Relaxed surfaces of Ni3Pd11Sb2 (Pmmn)

Miller indices refer to the conventional cell with roughly a = 4.0 Å, b = 4.0 Å, c = 29.5 Å. A slab's termination, or an adsorbate's site, needn't be the most stable one. Unless it was free, the lattice is the bulk crystal's, which may come from another functional.

A (001) slab (6 Ni, 22 Pd and 4 Sb atoms, net moment 5.2 μB), relaxed in r2SCAN with the first 18 atoms held:
32
Lattice="4.0171 0 0 0 4.0426 0 0 0 41.3525" pbc="T T F"
Pd 1.004 1.011 13.007
Pd 3.013 3.032 13.004
Sb 3.013 1.011 15.011
Pd 1.004 3.032 14.962
Pd 1.004 1.011 16.904
Pd 3.013 3.032 16.907
Pd 3.013 1.011 18.849
Pd 1.004 3.032 18.846
Pd 1.004 1.011 20.758
Sb 3.013 3.032 20.781
Pd 3.013 1.011 22.672
Pd 1.004 3.032 22.67
Pd 1.004 1.011 24.581
Pd 3.013 3.032 24.594
Pd 3.013 1.011 26.505
Pd 1.004 3.032 26.502
Sb 1.004 1.011 28.394
Pd 3.013 3.032 28.417
Pd 1.004 1.011 7.225
Pd 3.013 3.032 7.224
Ni 3.013 1.011 8.787
Ni 1.004 3.032 8.786
Ni 1.004 1.011 10.081
Ni 3.013 3.032 10.079
Ni 3.013 1.011 11.372
Ni 1.004 3.032 11.374
Pd 3.013 1.011 30.344
Pd 1.004 3.032 30.322
Pd 1.004 1.011 32.272
Pd 3.013 3.032 32.272
Sb 1.004 3.032 34.078
Pd 3.013 1.011 34.227
